Relaxed structures: P63/mmc BN(0001) on I4/mcm KInTe2(100)

12 cells of BN(0001) on 1 of KInTe2(100), with [1-210] along [001]; the film is strained by −0.5% and −2.3% in the plane and −0.9% along its normal. The learned potential PET-MAD placed the film on the substrate, for up to three pairs of terminations. DFT then relaxed up to 6 Å on each side of the interface, with the rest of the substrate held and the rest of the film rigid, and the same atoms of each slab alone.

The interface (72 B, 12 In, 12 K, 72 N and 24 Te atoms), relaxed in r2SCAN+rVV10:
192
Lattice="7.3357 0 0 0 8.6211 0 0 0 57.6" pbc="T T F"
Te 7.334 1.601 6.579
Te 3.667 7.028 6.584
In 1.832 0.004 8.017
In 5.503 0.004 8.016
K 1.837 4.316 8.295
K 5.497 4.314 8.296
Te 3.667 1.516 9.558
Te 7.334 7.109 9.559
Te -0.001 2.77 10.949
Te 3.67 5.85 10.95
K 1.834 0 12.452
K 5.502 0 12.452
In 1.834 4.311 12.452
In 5.502 4.311 12.452
Te 3.668 2.788 13.974
Te 0 5.833 13.974
Te 0 1.523 15.239
Te 3.668 7.098 15.239
In 1.834 0 16.762
In 5.502 0 16.762
K 1.834 4.311 16.762
K 5.502 4.311 16.762
Te 3.668 1.523 18.285
Te 0 7.098 18.285
Te 0 2.788 19.55
Te 3.668 5.833 19.55
K 1.834 0 21.073
K 5.502 0 21.073
In 1.834 4.311 21.073
In 5.502 4.311 21.073
Te 3.668 2.788 22.595
Te 0 5.833 22.595
Te 0 1.523 23.861
Te 3.668 7.098 23.861
In 1.834 0 25.383
In 5.502 0 25.383
K 1.834 4.311 25.383
K 5.502 4.311 25.383
Te 3.668 1.534 26.889
Te 0 7.084 26.887
Te 0.002 2.758 28.208
Te 3.671 5.857 28.208
K 1.836 8.615 29.59
K 5.504 8.616 29.587
In 1.837 4.307 29.719
In 5.505 4.307 29.722
Te 3.67 2.746 31.164
Te 0.004 5.864 31.169
B 1.307 0.675 34.604
B 3.75 0.676 34.636
B 6.194 0.68 34.603
N 1.304 2.105 34.621
N 6.194 2.11 34.618
B 0.083 2.834 34.64
N 3.749 6.414 34.615
B 0.083 7.143 34.643
B 2.526 7.138 34.621
B 4.971 7.14 34.624
N 0.081 8.575 34.593
N 2.529 8.57 34.597
N 4.974 8.573 34.598
N 3.75 2.103 34.709
B 2.528 2.829 34.673
B 4.97 2.832 34.67
N 0.08 4.261 34.693
N 2.527 4.26 34.678
N 4.975 4.262 34.673
B 1.304 4.982 34.676
B 3.75 4.982 34.653
B 6.196 4.988 34.675
N 1.303 6.415 34.663
N 6.194 6.421 34.671
N 1.307 0.68 37.871
N 3.751 0.68 37.875
N 6.195 0.685 37.871
B 1.303 2.111 37.879
B 3.748 2.112 37.879
B 6.194 2.117 37.879
N 0.082 2.838 37.881
N 2.525 2.837 37.884
N 4.969 2.838 37.883
B 0.079 4.269 37.885
B 2.528 4.268 37.885
B 4.973 4.269 37.886
N 1.304 4.989 37.887
N 3.75 4.993 37.885
N 6.194 4.997 37.887
B 1.302 6.42 37.881
B 3.747 6.423 37.881
B 6.195 6.427 37.881
N 2.523 7.146 37.876
N 4.97 7.148 37.877
N 0.083 7.151 37.878
B 0.082 8.581 37.874
B 2.529 8.577 37.874
B 4.975 8.579 37.875
B 1.305 0.65 41.158
B 3.75 0.65 41.158
B 6.196 0.65 41.158
N 1.305 2.081 41.157
N 3.751 2.081 41.157
N 6.196 2.081 41.157
B 0.082 2.806 41.158
B 2.528 2.806 41.158
B 4.973 2.806 41.158
N 0.083 4.237 41.157
N 2.528 4.237 41.157
N 4.973 4.237 41.157
B 1.305 4.961 41.158
B 3.75 4.961 41.158
B 6.196 4.961 41.158
N 1.305 6.392 41.157
N 3.751 6.392 41.157
N 6.196 6.392 41.157
B 0.082 7.116 41.158
B 2.528 7.116 41.158
B 4.973 7.116 41.158
N 0.083 8.547 41.157
N 2.528 8.547 41.157
N 4.973 8.547 41.157
N 1.303 0.651 44.364
N 3.749 0.651 44.364
N 6.194 0.651 44.364
B 1.304 2.082 44.364
B 3.749 2.082 44.364
B 6.194 2.082 44.364
N 0.081 2.806 44.364
N 2.526 2.806 44.364
N 4.971 2.806 44.364
B 0.081 4.237 44.364
B 2.526 4.237 44.364
B 4.971 4.237 44.364
N 1.303 4.961 44.364
N 3.749 4.961 44.364
N 6.194 4.961 44.364
B 1.304 6.393 44.364
B 3.749 6.393 44.364
B 6.194 6.393 44.364
N 0.081 7.117 44.364
N 2.526 7.117 44.364
N 4.971 7.117 44.364
B 0.081 8.548 44.364
B 2.526 8.548 44.364
B 4.971 8.548 44.364
B 1.309 0.632 47.672
B 3.754 0.632 47.672
B 6.199 0.632 47.672
N 1.309 2.064 47.671
N 3.754 2.064 47.671
N 6.199 2.064 47.671
B 0.086 2.788 47.672
B 2.531 2.788 47.672
B 4.977 2.788 47.672
N 0.086 4.219 47.671
N 2.531 4.219 47.671
N 4.977 4.219 47.671
B 1.309 4.943 47.672
B 3.754 4.943 47.672
B 6.199 4.943 47.672
N 1.309 6.374 47.671
N 3.754 6.374 47.671
N 6.199 6.374 47.671
B 0.086 7.098 47.672
B 2.531 7.098 47.672
B 4.977 7.098 47.672
N 0.086 8.53 47.671
N 2.531 8.53 47.671
N 4.977 8.53 47.671
N 1.311 0.656 50.977
N 3.756 0.656 50.977
N 6.202 0.656 50.977
B 1.312 2.087 50.979
B 3.757 2.087 50.979
B 6.202 2.087 50.979
N 0.088 2.812 50.977
N 2.534 2.812 50.977
N 4.979 2.812 50.977
B 0.089 4.243 50.979
B 2.534 4.243 50.979
B 4.979 4.243 50.979
N 1.311 4.967 50.977
N 3.756 4.967 50.977
N 6.202 4.967 50.977
B 1.312 6.398 50.979
B 3.757 6.398 50.979
B 6.202 6.398 50.979
N 0.088 7.122 50.977
N 2.534 7.122 50.977
N 4.979 7.122 50.977
B 0.089 8.553 50.979
B 2.534 8.553 50.979
B 4.979 8.553 50.979

The strained slab of P63/mmc BN(0001) alone (72 B and 72 N atoms), relaxed in r2SCAN+rVV10:
144
Lattice="7.3357 0 0 0 8.6211 0 0 0 30.24" pbc="T T F"
B 1.342 0.64 6.903
B 3.788 0.64 6.903
B 6.233 0.64 6.902
N 1.342 2.071 6.904
N 3.788 2.071 6.904
N 6.233 2.071 6.904
B 0.12 2.796 6.902
B 2.565 2.795 6.903
B 5.011 2.795 6.902
N 0.12 4.227 6.904
N 2.565 4.226 6.904
N 5.011 4.226 6.904
B 1.343 4.95 6.903
B 3.788 4.95 6.902
B 6.233 4.951 6.902
N 1.343 6.382 6.904
N 3.787 6.381 6.904
N 6.233 6.382 6.904
B 0.12 7.105 6.903
B 2.565 7.106 6.903
B 5.01 7.106 6.903
N 0.119 8.537 6.904
N 2.565 8.537 6.904
N 5.01 8.537 6.904
N 1.326 0.645 10.201
N 3.771 0.645 10.201
N 6.216 0.645 10.202
B 1.327 2.076 10.202
B 3.772 2.075 10.201
B 6.217 2.076 10.202
N 0.103 2.8 10.202
N 2.549 2.8 10.201
N 4.993 2.8 10.201
B 0.103 4.231 10.202
B 2.549 4.231 10.202
B 4.994 4.231 10.202
N 1.326 4.955 10.202
N 3.771 4.956 10.202
N 6.216 4.955 10.202
B 1.326 6.386 10.201
B 3.771 6.387 10.202
B 6.217 6.386 10.203
N 0.103 7.111 10.201
N 2.549 7.111 10.202
N 4.994 7.11 10.201
B 0.103 8.542 10.201
B 2.549 8.542 10.203
B 4.994 8.541 10.202
B 1.332 0.647 13.517
B 3.777 0.647 13.517
B 6.222 0.647 13.517
N 1.332 2.078 13.516
N 3.777 2.078 13.516
N 6.223 2.078 13.516
B 0.109 2.803 13.517
B 2.555 2.803 13.517
B 5 2.803 13.517
N 0.11 4.234 13.516
N 2.555 4.234 13.516
N 5 4.234 13.516
B 1.332 4.958 13.517
B 3.777 4.958 13.517
B 6.222 4.958 13.517
N 1.332 6.389 13.516
N 3.777 6.389 13.516
N 6.223 6.389 13.516
B 0.109 7.113 13.517
B 2.555 7.113 13.517
B 5 7.113 13.517
N 0.11 8.544 13.516
N 2.555 8.544 13.516
N 5 8.544 13.516
N 1.33 0.648 16.723
N 3.776 0.648 16.723
N 6.221 0.648 16.723
B 1.331 2.079 16.723
B 3.776 2.079 16.723
B 6.221 2.079 16.723
N 0.108 2.803 16.723
N 2.553 2.803 16.723
N 4.998 2.803 16.723
B 0.108 4.234 16.723
B 2.553 4.234 16.723
B 4.998 4.234 16.723
N 1.33 4.958 16.723
N 3.776 4.958 16.723
N 6.221 4.958 16.723
B 1.331 6.389 16.723
B 3.776 6.389 16.723
B 6.221 6.389 16.723
N 0.108 7.114 16.723
N 2.553 7.114 16.723
N 4.998 7.114 16.723
B 0.108 8.545 16.723
B 2.553 8.545 16.723
B 4.998 8.545 16.723
B 1.336 0.629 20.031
B 3.781 0.629 20.031
B 6.226 0.629 20.031
N 1.336 2.061 20.029
N 3.781 2.061 20.029
N 6.226 2.061 20.029
B 0.113 2.785 20.031
B 2.558 2.785 20.031
B 5.004 2.785 20.031
N 0.113 4.216 20.029
N 2.558 4.216 20.029
N 5.004 4.216 20.029
B 1.336 4.94 20.031
B 3.781 4.94 20.031
B 6.226 4.94 20.031
N 1.336 6.371 20.029
N 3.781 6.371 20.029
N 6.226 6.371 20.029
B 0.113 7.095 20.031
B 2.558 7.095 20.031
B 5.004 7.095 20.031
N 0.113 8.526 20.029
N 2.558 8.526 20.029
N 5.004 8.526 20.029
N 1.338 0.653 23.336
N 3.783 0.653 23.336
N 6.228 0.653 23.336
B 1.338 2.084 23.338
B 3.784 2.084 23.338
B 6.229 2.084 23.338
N 0.115 2.808 23.336
N 2.561 2.808 23.336
N 5.006 2.808 23.336
B 0.116 4.239 23.338
B 2.561 4.239 23.338
B 5.006 4.239 23.338
N 1.338 4.964 23.336
N 3.783 4.964 23.336
N 6.228 4.964 23.336
B 1.338 6.395 23.338
B 3.784 6.395 23.338
B 6.229 6.395 23.338
N 0.115 7.119 23.336
N 2.561 7.119 23.336
N 5.006 7.119 23.336
B 0.116 8.55 23.338
B 2.561 8.55 23.338
B 5.006 8.55 23.338
